Relaxed point defects in SrZnBeO3 (Cc)

Each is one defect in a periodic cell, named by the atoms that it adds and removes. Nearby atoms may have rearranged, and its site needn't be the most stable one. Unless it was free, the lattice is the bulk crystal's, which may come from another functional.

One interstitial H atom (Be12HO36Sr12Zn12, charge +1), relaxed in r2SCAN:
73
Lattice="-9.8825 0 -0.0238 -0.065 0 10.2037 4.9088 8.3606 5.1137" pbc="T T T"
O -2.247 0.683 1.565
O -7.949 0.84 2.049
O -5.267 1.378 2.524
Sr -0.281 1.787 2.592
Be -6.922 1.94 2.621
Sr -5.108 4.26 2.634
Zn -3.362 1.789 2.758
O -7.157 2.361 4.205
O -2.205 5.104 4.249
O -2.935 1.808 4.636
O 2.221 4.866 4.634
Sr -5.266 1.15 5.137
O -0.259 1.607 5.085
O -5.123 4.035 5.142
O -0.213 6.947 5.136
Be -1.752 0.842 5.224
Zn -8.272 1.056 5.179
Be -6.786 3.659 5.203
Zn -3.165 3.679 5.204
Sr -0.109 4.157 5.183
Be -1.911 6.455 5.213
Sr -5.042 6.588 5.167
Zn 1.733 6.656 5.153
O -1.977 0.449 6.817
O -7.116 3.306 6.785
O -2.214 6.067 6.787
H 2.37 8.106 6.79
O -7.849 0.814 7.101
O -2.624 3.474 7.083
O 2.135 6.567 7.168
O -5.204 1.405 7.619
Zn -3.226 1.654 7.666
Sr -0.179 1.826 7.682
Be -6.889 1.937 7.728
Sr -4.956 4.127 7.738
O -0.162 4.406 7.694
Be -1.853 4.726 7.744
O -5.13 6.653 7.721
Sr -0.233 7.122 7.726
Zn 1.796 4.661 7.778
Zn -3.28 7.379 7.782
Be 3.305 7.052 8.103
O -7.171 2.34 9.308
O -2.204 5.09 9.346
O 3.055 7.789 9.442
O -2.933 1.979 9.566
O 2.262 4.927 9.662
O -2.751 7.651 9.66
Be -1.855 0.973 10.149
Sr -5.176 1.221 10.214
O -0.319 1.609 10.19
O -0.21 6.908 10.24
Zn -8.298 1.074 10.318
Be -6.812 3.679 10.275
O -5.152 4.03 10.271
Sr -0.041 4.174 10.268
Sr -4.887 6.549 10.346
Be -1.882 6.452 10.3
Zn -3.169 3.718 10.369
Zn 1.775 6.684 10.441
O -7.228 3.307 11.851
O -2.278 6.076 11.871
O -2.823 3.518 12.29
O 2.003 6.436 12.352
O -0.284 4.324 12.8
O -5.209 6.781 12.791
Sr -0.283 7.149 12.822
Zn 1.68 4.614 12.946
Be -1.945 4.739 12.863
Zn -3.335 7.395 12.922
Be 3.132 7.466 12.897
O 2.892 7.892 14.503
O -2.89 7.632 14.818

One interstitial H atom (Be12HO36Sr12Zn12, charge -1), loosely relaxed in r2SCAN:
73
Lattice="-9.8825 0 -0.0238 -0.065 0 10.2037 4.9088 8.3606 5.1137" pbc="T T T"
O -2.206 0.449 1.666
O -7.786 0.925 2.061
O -5.129 1.035 2.403
Zn -3.344 1.776 2.631
Be -6.556 1.888 2.623
Sr -0.236 1.54 2.656
Zn 1.735 4.247 2.747
H 1.228 2.529 4.048
O -6.385 2.422 4.201
O -2.183 5.112 4.218
O -2.903 1.994 4.549
O 2.148 4.674 4.617
Sr -4.987 0.808 5.149
Zn -8.064 1.354 5.064
Sr -0.206 3.959 5.124
O -5.096 4.606 5.148
Be -1.992 0.801 5.199
O -0.42 1.17 5.204
Be -6.536 3.726 5.177
Zn -3.323 3.796 5.182
Be -1.828 6.425 5.187
O -0.145 6.72 5.15
Sr -4.95 7.069 5.173
Zn 1.851 6.45 5.263
O -2.401 0.387 6.783
O -6.815 3.3 6.789
O -2.207 6.083 6.783
O -7.892 0.996 7.031
O -2.865 3.547 7.111
O 2.298 6.217 7.16
O -5.227 1.109 7.608
Sr -0.329 1.532 7.649
O -0.248 4.203 7.636
Be -6.712 1.906 7.688
Sr -5.044 4.692 7.685
Be -1.941 4.712 7.722
Sr -0.016 6.916 7.725
O -5.116 7.214 7.726
Zn -3.392 1.779 7.764
Zn 1.774 4.385 7.768
Zn -3.1 7.49 7.815
Be 3.062 7.487 7.777
O -6.917 2.281 9.316
O -2.29 5.131 9.305
O 2.617 7.799 9.347
O -2.908 2.027 9.678
O 1.973 4.594 9.701
O -2.617 7.78 9.699
Sr -5.12 0.889 10.174
O -0.267 1.367 10.208
Sr -0.312 3.968 10.226
O -5.247 4.447 10.163
Be -1.973 0.865 10.3
Zn -8.141 1.188 10.349
Be -6.736 3.655 10.263
Zn -3.407 3.822 10.324
Be -1.873 6.456 10.301
O -0.199 6.657 10.262
Sr -4.966 7.055 10.279
Zn 1.812 6.373 10.399
O -6.926 3.235 11.86
O -2.281 6.118 11.885
O -2.994 3.604 12.241
O 2.264 6.144 12.299
O -0.336 4.246 12.696
Sr -5.23 4.651 12.83
Be -2.012 4.734 12.834
Sr -0.061 6.872 12.827
O -5.173 7.225 12.803
Be 3.004 7.468 12.875
Zn -3.16 7.563 12.869
O 2.671 7.869 14.458
O -2.679 7.718 14.777

One interstitial H atom (Be12HO36Sr12Zn12, atomic moments summing to 0.7 μB), relaxed in r2SCAN:
73
Lattice="-9.8825 0 -0.0238 -0.065 0 10.2037 4.9088 8.3606 5.1137" pbc="T T T"
O -2.196 0.451 1.662
O -7.805 0.899 2.03
O -5.148 1.144 2.492
Sr -0.223 1.569 2.606
Zn -3.294 1.778 2.64
Be -6.639 1.874 2.573
Zn 1.755 4.389 2.693
H -8.292 2.578 3.937
O -6.767 2.315 4.25
O -2.186 5.105 4.214
O -2.857 1.996 4.556
O 2.096 4.695 4.618
Sr -5.019 0.907 5.136
O -0.286 1.273 5.144
Sr -0.212 3.971 5.126
O -5.146 4.445 5.086
O -0.166 6.771 5.15
Be -1.932 0.831 5.192
Zn -8.144 1.142 5.21
Be -6.644 3.733 5.216
Zn -3.299 3.794 5.192
Be -1.84 6.429 5.193
Sr -4.982 6.98 5.161
Zn 1.813 6.485 5.269
O -2.288 0.435 6.77
O -6.886 3.293 6.799
O -2.202 6.073 6.782
O -7.888 0.943 7.131
O -2.861 3.553 7.111
O 2.257 6.24 7.167
O -5.21 1.155 7.608
O -0.247 4.202 7.644
Sr -0.304 1.566 7.69
Be -6.727 1.907 7.724
Sr -5.059 4.616 7.676
Be -1.93 4.707 7.727
Sr -0.058 6.961 7.716
O -5.126 7.155 7.698
Zn -3.356 1.776 7.76
Zn 1.747 4.42 7.799
Zn -3.135 7.458 7.792
Be 3.074 7.485 7.766
O -6.924 2.289 9.343
O -2.247 5.118 9.309
O 2.695 7.833 9.349
O -2.889 2.014 9.667
O 1.995 4.642 9.726
O -2.687 7.707 9.694
Sr -5.104 0.952 10.202
O -0.264 1.359 10.208
Sr -0.284 3.972 10.242
O -5.218 4.408 10.163
Be -1.954 0.86 10.29
Zn -8.157 1.137 10.306
Be -6.738 3.661 10.279
Zn -3.357 3.807 10.305
Be -1.878 6.444 10.298
O -0.206 6.758 10.251
Sr -5.014 6.968 10.265
Zn 1.783 6.445 10.375
O -6.928 3.259 11.893
O -2.257 6.095 11.881
O -2.93 3.58 12.22
O 2.227 6.216 12.275
O -0.303 4.244 12.724
Sr -5.144 4.621 12.781
Be -1.978 4.724 12.829
Sr -0.099 6.947 12.822
O -5.175 7.161 12.789
Zn -3.187 7.488 12.885
Be 3.029 7.481 12.868
O 2.685 7.863 14.453
O -2.728 7.678 14.79
